Relaxed structures from a DFT study of Fe on Si's site at the Frank partial of interstitial type in Si (Fd-3m)

They can include metastable forms and reference structures, such as a clean host or a free molecule. Learned potentials proposed many of the starting structures, and made any amorphous part.

The defect in the dipole's cell (FeSi623, charge -2, net moment 2 μB), relaxed in r2SCAN:
624
Lattice="20.0514 -20.3168 -0.0005 20.2121 20.3168 -0.0013 0 0 15.3992" pbc="T T T"
Si 25.351 -12.399 0.017
Si 18.641 -9.757 0.017
Si 14.11 -9.147 0.005
Si 20.892 -9.012 0.034
Si 14.137 -6.757 0.041
Si 25.577 6.786 0.033
Si 18.806 9.02 0.034
Si 25.591 9.177 -0.002
Si 21.055 9.768 0.013
Si 14.332 12.401 0.022
Si 25.368 -10.057 0.051
Si 27.653 -9.531 0.092
Si 27.649 -7.152 0.104
Si 20.928 -6.66 0.069
Si 29.908 -6.563 0.117
Si 23.209 -5.977 0.086
Si 16.372 -5.889 0.063
Si 23.272 -3.602 0.117
Si 16.395 -3.51 0.111
Si 25.562 -2.903 0.129
Si 11.808 -2.805 0.117
Si 18.675 -2.734 0.116
Si 25.803 -0.502 0.127
Si 21.064 2.747 0.111
Si 27.973 2.826 0.069
Si 23.345 3.52 0.096
Si 16.463 3.604 0.129
Si 23.347 5.903 0.053
Si 16.504 5.98 0.092
Si 9.777 6.556 0.126
Si 18.784 6.668 0.069
Si 12.042 7.138 0.112
Si 12.038 9.519 0.095
Si 14.322 10.056 0.055
Si 29.92 -4.169 0.163
Si 18.742 -0.363 0.179
Si 21.026 0.373 0.17
Si 14.175 2.896 0.16
Si 9.757 4.161 0.173
Si 14.187 0.477 0.274
Si 11.924 -0.292 0.424
Fe 28.124 0.36 0.414
Si 8.294 -1.338 1.474
Si 6.005 -1.137 1.601
Si 33.666 1.157 1.649
Si 31.388 1.408 1.59
Si 35.784 -1.937 1.748
Si 33.662 -1.109 1.673
Si 5.944 1.124 1.657
Si 3.833 1.952 1.745
Si 37.786 1.98 1.747
Si 22.07 18.349 1.738
Si 19.723 -19.146 1.76
Si 17.543 -15.993 1.846
Si 6.394 -4.767 1.841
Si 8.512 -3.633 1.841
Si 22.129 16.007 1.837
Si 19.92 19.158 1.76
Si 24.11 -16.065 1.872
Si 19.74 -15.205 1.86
Si 26.438 -13.256 1.941
Si 13.07 -13.187 1.877
Si 19.742 -12.873 1.9
Si 15.253 -12.218 1.895
Si 21.979 -12.148 1.919
Si 15.266 -9.86 1.928
Si 10.804 -9.56 1.895
Si 17.497 -9.01 1.946
Si 10.865 -7.186 1.889
Si 33.317 -4.73 1.906
Si 35.612 -4.242 1.876
Si 31.17 3.705 1.854
Si 6.356 4.735 1.898
Si 33.294 4.805 1.853
Si 28.836 7.228 1.891
Si 22.206 9.027 1.939
Si 28.891 9.599 1.895
Si 24.434 9.888 1.92
Si 17.706 12.155 1.919
Si 24.441 12.246 1.886
Si 19.942 12.883 1.897
Si 26.626 13.223 1.866
Si 13.246 13.26 1.946
Si 19.933 15.215 1.857
Si 28.739 -10.447 2.022
Si 22.006 -9.812 1.957
Si 24.283 -9.187 1.978
Si 30.996 -7.499 2.029
Si 24.313 -6.825 2.009
Si 17.525 -6.647 1.983
Si 26.594 -6.207 2.033
Si 12.98 -6.017 1.97
Si 19.79 -5.876 1.997
Si 12.979 -3.585 2.032
Si 19.838 -3.51 2.033
Si 22.134 -2.785 2.039
Si 15.239 -2.728 2.043
Si 24.568 0.334 2.048
Si 24.535 2.739 2.008
Si 19.904 3.526 2.03
Si 26.781 3.621 1.976
Si 19.93 5.891 1.995
Si 26.729 6.047 1.967
Si 13.111 6.205 2.04
Si 22.193 6.663 1.973
Si 15.392 6.826 2.013
Si 8.692 7.491 2.035
Si 15.413 9.19 1.981
Si 17.689 9.818 1.956
Si 10.954 10.439 2.022
Si 26.65 -3.803 2.058
Si 22.243 -0.409 2.06
Si 17.593 0.424 2.108
Si 17.614 2.8 2.054
Si 10.794 3.153 2.132
Si 13.075 3.798 2.075
Si 28.93 -3.172 2.154
Si 15.323 -0.335 2.169
Si 28.913 -0.751 2.402
Si 10.877 0.717 2.426
Si 8.821 -0.068 3.337
Si 30.88 0.061 3.423
Si 5.025 -1.927 3.549
Si 32.56 -1.581 3.647
Si 7.143 1.594 3.579
Si 34.646 1.945 3.592
Si 20.74 -18.345 3.691
Si 2.867 -1.16 3.653
Si 36.807 -1.143 3.673
Si 2.828 1.153 3.67
Si 36.796 1.172 3.672
Si 18.899 18.356 3.686
Si 20.818 -16.002 3.781
Si 23.037 -15.267 3.8
Si 16.452 -15.223 3.778
Si 23.071 -12.953 3.841
Si 16.418 -12.9 3.815
Si 18.633 -12.097 3.83
Si 11.95 -10.22 3.822
Si 9.714 -6.533 3.804
Si 5.187 -4.216 3.757
Si 9.738 -4.146 3.79
Si 32.249 -3.871 3.836
Si 7.441 3.878 3.819
Si 29.951 4.187 3.802
Si 34.495 4.238 3.768
Si 29.978 6.572 3.812
Si 32.109 7.735 3.805
Si 27.744 10.254 3.819
Si 21.057 12.111 3.825
Si 27.796 12.616 3.798
Si 23.271 12.92 3.807
Si 16.613 12.959 3.841
Si 23.228 15.242 3.768
Si 16.638 15.275 3.802
Si 18.855 16.012 3.779
Si 25.352 -12.398 3.867
Si 25.371 -10.055 3.901
Si 18.643 -9.755 3.867
Si 27.656 -9.527 3.944
Si 14.108 -9.151 3.856
Si 20.894 -9.009 3.884
Si 14.137 -6.759 3.892
Si 20.927 -6.657 3.92
Si 23.207 -5.971 3.935
Si 16.373 -5.889 3.911
Si 27.904 2.817 3.938
Si 23.351 3.514 3.926
Si 23.346 5.9 3.898
Si 16.503 5.98 3.94
Si 18.784 6.668 3.916
Si 25.571 6.79 3.882
Si 18.805 9.02 3.883
Si 25.588 9.181 3.851
Si 12.039 9.52 3.944
Si 21.055 9.769 3.861
Si 14.323 10.054 3.904
Si 14.334 12.398 3.87
Si 27.659 -7.146 3.955
Si 29.928 -6.579 3.981
Si 29.942 -4.192 4.029
Si 23.265 -3.594 3.967
Si 16.397 -3.509 3.958
Si 25.552 -2.886 3.985
Si 11.807 -2.805 3.967
Si 18.679 -2.733 3.96
Si 18.76 -0.362 4.009
Si 21.055 0.372 3.984
Si 21.069 2.746 3.951
Si 14.175 2.895 4.008
Si 16.463 3.604 3.976
Si 9.756 4.16 4.022
Si 9.777 6.556 3.976
Si 12.042 7.138 3.962
Si 25.582 -0.462 4.072
Si 14.185 0.476 4.12
Si 27.85 0.283 4.239
Si 11.923 -0.293 4.272
Si 8.288 -1.338 5.325
Si 31.397 1.35 5.38
Si 5.999 -1.136 5.454
Si 5.938 1.125 5.51
Si 33.679 1.152 5.501
Si 19.731 -19.147 5.618
Si 35.852 -1.947 5.622
Si 33.751 -1.11 5.571
Si 3.824 1.951 5.599
Si 37.798 1.98 5.609
Si 22.067 18.35 5.587
Si 19.916 19.158 5.611
Si 24.108 -16.066 5.722
Si 17.546 -15.993 5.698
Si 19.743 -15.205 5.712
Si 13.066 -13.199 5.726
Si 15.25 -12.224 5.744
Si 10.802 -9.562 5.745
Si 10.865 -7.188 5.739
Si 6.392 -4.765 5.693
Si 35.625 -4.248 5.73
Si 8.511 -3.632 5.692
Si 31.179 3.654 5.697
Si 6.355 4.735 5.747
Si 33.293 4.79 5.703
Si 28.829 7.221 5.743
Si 28.889 9.594 5.744
Si 24.439 12.249 5.737
Si 19.942 12.883 5.747
Si 26.624 13.225 5.718
Si 19.934 15.216 5.708
Si 22.129 16.009 5.687
Si 26.437 -13.257 5.791
Si 19.744 -12.872 5.751
Si 21.981 -12.147 5.769
Si 15.263 -9.865 5.778
Si 22.006 -9.811 5.806
Si 24.283 -9.186 5.827
Si 17.494 -9.014 5.795
Si 17.519 -6.651 5.833
Si 12.98 -6.017 5.82
Si 19.783 -5.88 5.847
Si 33.331 -4.735 5.756
Si 19.928 5.89 5.842
Si 26.722 6.037 5.809
Si 22.19 6.662 5.819
Si 22.205 9.027 5.788
Si 15.414 9.188 5.83
Si 17.69 9.818 5.806
Si 24.431 9.891 5.771
Si 17.707 12.154 5.769
Si 13.254 13.255 5.799
Si 28.74 -10.448 5.872
Si 31.005 -7.51 5.888
Si 24.311 -6.822 5.858
Si 26.592 -6.205 5.88
Si 26.633 -3.796 5.908
Si 12.98 -3.585 5.881
Si 19.824 -3.516 5.883
Si 22.113 -2.789 5.892
Si 15.239 -2.728 5.89
Si 22.153 -0.412 5.939
Si 17.597 0.423 5.943
Si 24.483 2.741 5.873
Si 17.613 2.799 5.9
Si 19.902 3.525 5.873
Si 26.738 3.598 5.857
Si 13.076 3.797 5.924
Si 13.113 6.203 5.889
Si 15.394 6.824 5.863
Si 8.692 7.49 5.885
Si 10.958 10.431 5.877
Si 28.91 -3.151 5.972
Si 15.326 -0.335 6.01
Si 24.421 0.344 5.965
Si 10.795 3.153 5.981
Si 28.823 -0.707 6.269
Si 10.88 0.716 6.274
Si 8.824 -0.067 7.184
Si 30.852 0.077 7.236
Si 5.016 -1.925 7.402
Si 7.146 1.594 7.426
Si 34.638 1.944 7.45
Si 32.528 -1.583 7.476
Si 2.855 -1.161 7.51
Si 36.836 -1.141 7.549
Si 2.821 1.152 7.528
Si 36.791 1.173 7.528
Si 20.731 -18.347 7.555
Si 20.817 -16.004 7.634
Si 16.452 -15.225 7.63
Si 5.184 -4.214 7.608
Si 9.74 -4.147 7.638
Si 29.955 4.169 7.643
Si 34.494 4.237 7.622
Si 27.797 12.614 7.646
Si 23.226 15.246 7.619
Si 18.858 16.011 7.632
Si 18.92 18.355 7.553
Si 23.036 -15.268 7.65
Si 23.07 -12.954 7.691
Si 16.417 -12.902 7.665
Si 25.351 -12.398 7.716
Si 18.632 -12.098 7.679
Si 11.948 -10.224 7.67
Si 25.37 -10.055 7.75
Si 18.641 -9.757 7.717
Si 14.105 -9.154 7.705
Si 20.891 -9.012 7.734
Si 14.134 -6.762 7.741
Si 9.714 -6.534 7.653
Si 32.247 -3.875 7.677
Si 7.441 3.878 7.668
Si 29.978 6.559 7.655
Si 25.565 6.783 7.729
Si 32.106 7.729 7.652
Si 18.805 9.019 7.733
Si 25.588 9.176 7.696
Si 21.054 9.767 7.711
Si 27.743 10.252 7.668
Si 21.055 12.111 7.676
Si 14.339 12.396 7.723
Si 23.267 12.924 7.657
Si 16.618 12.957 7.695
Si 16.643 15.271 7.657
Si 27.656 -9.528 7.792
Si 27.655 -7.146 7.803
Si 20.922 -6.661 7.769
Si 29.919 -6.565 7.82
Si 23.201 -5.975 7.785
Si 16.368 -5.892 7.761
Si 23.248 -3.599 7.818
Si 16.39 -3.513 7.809
Si 25.533 -2.891 7.838
Si 11.809 -2.805 7.816
Si 18.667 -2.737 7.812
Si 21.045 2.747 7.806
Si 27.89 2.823 7.805
Si 23.32 3.526 7.789
Si 16.466 3.603 7.826
Si 23.334 5.906 7.751
Si 16.504 5.979 7.79
Si 9.778 6.554 7.825
Si 18.784 6.667 7.767
Si 12.044 7.133 7.812
Si 12.043 9.512 7.796
Si 14.326 10.052 7.755
Si 29.934 -4.167 7.862
Si 25.524 -0.468 7.933
Si 18.719 -0.365 7.867
Si 20.989 0.375 7.85
Si 14.177 2.895 7.858
Si 9.757 4.159 7.872
Si 14.193 0.476 7.968
Si 11.929 -0.292 8.12
Si 27.78 0.303 8.108
Si 8.293 -1.338 9.171
Si 31.357 1.347 9.231
Si 6.004 -1.136 9.3
Si 33.644 1.151 9.349
Si 33.708 -1.111 9.417
Si 5.946 1.125 9.358
Si 3.834 1.952 9.447
Si 19.708 -19.147 9.48
Si 6.393 -4.765 9.54
Si 8.513 -3.632 9.54
Si 35.819 -1.942 9.47
Si 37.766 1.976 9.479
Si 31.171 3.652 9.55
Si 22.128 16.009 9.541
Si 22.062 18.351 9.452
Si 19.909 19.158 9.485
Si 24.11 -16.065 9.572
Si 17.541 -15.996 9.552
Si 19.739 -15.207 9.563
Si 26.438 -13.257 9.64
Si 13.063 -13.201 9.575
Si 19.741 -12.875 9.601
Si 15.247 -12.226 9.593
Si 21.977 -12.15 9.619
Si 15.261 -9.867 9.627
Si 10.801 -9.563 9.593
Si 17.491 -9.016 9.645
Si 10.865 -7.189 9.587
Si 33.326 -4.734 9.605
Si 35.62 -4.246 9.578
Si 6.356 4.735 9.597
Si 33.289 4.787 9.554
Si 28.83 7.213 9.589
Si 22.203 9.028 9.639
Si 28.891 9.588 9.59
Si 24.429 9.892 9.615
Si 17.707 12.154 9.624
Si 24.439 12.25 9.582
Si 19.942 12.883 9.6
Si 26.624 13.226 9.564
Si 13.251 13.256 9.646
Si 19.933 15.216 9.562
Si 28.74 -10.45 9.719
Si 22.003 -9.814 9.656
Si 24.28 -9.19 9.676
Si 31.002 -7.508 9.726
Si 24.305 -6.827 9.707
Si 17.516 -6.654 9.683
Si 26.585 -6.213 9.729
Si 12.979 -6.018 9.669
Si 19.778 -5.884 9.697
Si 12.979 -3.585 9.731
Si 19.815 -3.52 9.734
Si 22.101 -2.794 9.745
Si 15.238 -2.728 9.742
Si 24.464 2.744 9.723
Si 19.898 3.527 9.734
Si 26.718 3.61 9.713
Si 19.925 5.891 9.696
Si 26.714 6.044 9.659
Si 13.113 6.202 9.74
Si 22.187 6.664 9.676
Si 15.394 6.824 9.714
Si 8.693 7.489 9.734
Si 15.414 9.188 9.683
Si 17.69 9.817 9.658
Si 10.957 10.432 9.72
Si 26.619 -3.806 9.755
Si 28.895 -3.161 9.815
Si 22.109 -0.417 9.784
Si 24.359 0.346 9.807
Si 17.588 0.424 9.81
Si 17.609 2.799 9.756
Si 10.796 3.153 9.831
Si 13.077 3.796 9.775
Si 15.321 -0.335 9.869
Si 28.803 -0.72 10.099
Si 10.883 0.716 10.123
Si 8.826 -0.069 11.033
Si 30.807 0.08 11.1
Si 5.029 -1.928 11.25
Si 32.491 -1.579 11.333
Si 7.15 1.594 11.277
Si 34.558 1.926 11.332
Si 20.744 -18.346 11.396
Si 2.873 -1.16 11.358
Si 36.774 -1.144 11.419
Si 2.832 1.153 11.372
Si 36.731 1.171 11.393
Si 18.874 18.359 11.414
Si 20.819 -16.003 11.483
Si 23.037 -15.268 11.5
Si 16.442 -15.231 11.48
Si 23.07 -12.954 11.54
Si 16.411 -12.907 11.515
Si 18.627 -12.102 11.529
Si 11.948 -10.223 11.518
Si 9.714 -6.533 11.5
Si 5.188 -4.217 11.457
Si 9.74 -4.146 11.487
Si 32.237 -3.876 11.524
Si 7.443 3.878 11.518
Si 29.949 4.164 11.495
Si 34.482 4.228 11.476
Si 29.979 6.556 11.505
Si 32.104 7.731 11.5
Si 25.585 9.185 11.541
Si 27.743 10.254 11.512
Si 21.057 12.11 11.526
Si 27.797 12.616 11.492
Si 23.271 12.919 11.507
Si 16.611 12.961 11.546
Si 23.229 15.242 11.469
Si 16.634 15.277 11.51
Si 18.85 16.013 11.484
Si 25.351 -12.4 11.565
Si 25.368 -10.059 11.599
Si 18.638 -9.761 11.566
Si 27.654 -9.535 11.639
Si 14.105 -9.153 11.554
Si 20.888 -9.016 11.584
Si 27.653 -7.157 11.648
Si 14.135 -6.761 11.591
Si 20.918 -6.665 11.619
Si 23.196 -5.982 11.634
Si 16.369 -5.892 11.612
Si 23.339 5.905 11.604
Si 16.504 5.979 11.642
Si 18.784 6.667 11.62
Si 25.563 6.798 11.577
Si 18.806 9.019 11.585
Si 12.039 9.519 11.645
Si 21.055 9.768 11.563
Si 14.323 10.056 11.606
Si 14.332 12.401 11.576
Si 29.917 -6.581 11.66
Si 29.928 -4.192 11.693
Si 23.241 -3.607 11.667
Si 16.392 -3.512 11.661
Si 25.524 -2.904 11.686
Si 11.808 -2.805 11.666
Si 18.671 -2.736 11.667
Si 25.455 -0.482 11.747
Si 18.731 -0.364 11.729
Si 21.009 0.374 11.724
Si 21.054 2.747 11.663
Si 27.865 2.835 11.654
Si 14.175 2.895 11.71
Si 23.333 3.522 11.657
Si 16.463 3.604 11.679
Si 9.758 4.16 11.721
Si 9.778 6.556 11.675
Si 12.043 7.138 11.661
Si 14.188 0.476 11.823
Si 27.68 0.306 11.879
Si 11.926 -0.292 11.973
Si 8.297 -1.338 13.022
Si 6.008 -1.137 13.151
Si 5.947 1.124 13.208
Si 33.53 1.145 13.235
Si 31.213 1.295 13.172
Si 19.722 -19.148 13.314
Si 35.734 -1.927 13.345
Si 33.593 -1.113 13.324
Si 3.836 1.952 13.295
Si 37.784 1.978 13.303
Si 22.071 18.348 13.29
Si 19.921 19.157 13.316
Si 24.111 -16.065 13.422
Si 17.542 -15.995 13.398
Si 19.739 -15.206 13.411
Si 13.058 -13.204 13.423
Si 19.741 -12.874 13.45
Si 15.243 -12.227 13.442
Si 10.803 -9.56 13.441
Si 10.864 -7.186 13.435
Si 6.395 -4.768 13.391
Si 35.606 -4.239 13.43
Si 8.514 -3.633 13.39
Si 31.148 3.638 13.411
Si 6.357 4.735 13.447
Si 33.271 4.782 13.398
Si 28.834 7.226 13.435
Si 28.89 9.597 13.435
Si 24.442 12.246 13.435
Si 19.942 12.883 13.448
Si 26.627 13.223 13.415
Si 19.933 15.215 13.409
Si 22.129 16.006 13.388
Si 26.438 -13.257 13.49
Si 21.978 -12.149 13.468
Si 15.261 -9.867 13.476
Si 22.003 -9.814 13.506
Si 24.28 -9.192 13.526
Si 17.492 -9.015 13.495
Si 17.519 -6.652 13.533
Si 12.98 -6.017 13.519
Si 19.783 -5.881 13.549
Si 33.313 -4.725 13.461
Si 19.929 5.891 13.547
Si 26.719 6.058 13.496
Si 22.191 6.665 13.527
Si 22.206 9.028 13.49
Si 15.413 9.189 13.532
Si 17.689 9.818 13.507
Si 24.434 9.888 13.47
Si 17.706 12.155 13.471
Si 13.242 13.263 13.5
Si 28.738 -10.449 13.571
Si 30.994 -7.503 13.582
Si 24.306 -6.829 13.555
Si 26.589 -6.225 13.573
Si 26.629 -3.823 13.599
Si 12.979 -3.584 13.582
Si 19.826 -3.516 13.586
Si 28.916 -3.163 13.63
Si 22.117 -2.791 13.601
Si 15.238 -2.728 13.593
Si 24.508 2.738 13.581
Si 17.611 2.8 13.607
Si 19.901 3.526 13.586
Si 26.754 3.64 13.589
Si 13.076 3.798 13.626
Si 13.112 6.205 13.59
Si 15.393 6.825 13.564
Si 8.692 7.49 13.584
Si 10.954 10.437 13.572
Si 22.168 -0.412 13.654
Si 15.322 -0.335 13.721
Si 24.449 0.331 13.705
Si 17.591 0.424 13.663
Si 10.795 3.154 13.682
Si 28.492 -0.753 13.894
Si 10.881 0.717 13.975
Si 8.826 -0.068 14.885
Si 5.027 -1.928 15.098
Si 30.501 0.146 15.127
Si 7.149 1.594 15.127
Si 34.609 1.944 15.128
Si 20.742 -18.345 15.24
Si 32.304 -1.539 15.221
Si 2.87 -1.161 15.203
Si 36.809 -1.141 15.234
Si 2.83 1.153 15.219
Si 36.767 1.173 15.213
Si 18.899 18.355 15.241
Si 20.819 -16.003 15.331
Si 23.037 -15.267 15.349
Si 16.444 -15.225 15.326
Si 5.188 -4.217 15.306
Si 9.739 -4.147 15.338
Si 29.945 4.233 15.345
Si 34.483 4.238 15.314
Si 27.798 12.613 15.345
Si 23.229 15.242 15.318
Si 18.851 16.012 15.329
Si 23.07 -12.954 15.39
Si 16.414 -12.902 15.363
Si 18.629 -12.098 15.378
Si 11.952 -10.211 15.369
Si 9.715 -6.534 15.352
Si 32.228 -3.86 15.385
Si 7.442 3.879 15.369
Si 29.995 6.596 15.355
Si 32.116 7.749 15.352
Si 27.747 10.251 15.365
Si 21.057 12.11 15.375
Si 23.271 12.919 15.357
Si 16.612 12.961 15.392
Si 16.633 15.276 15.354
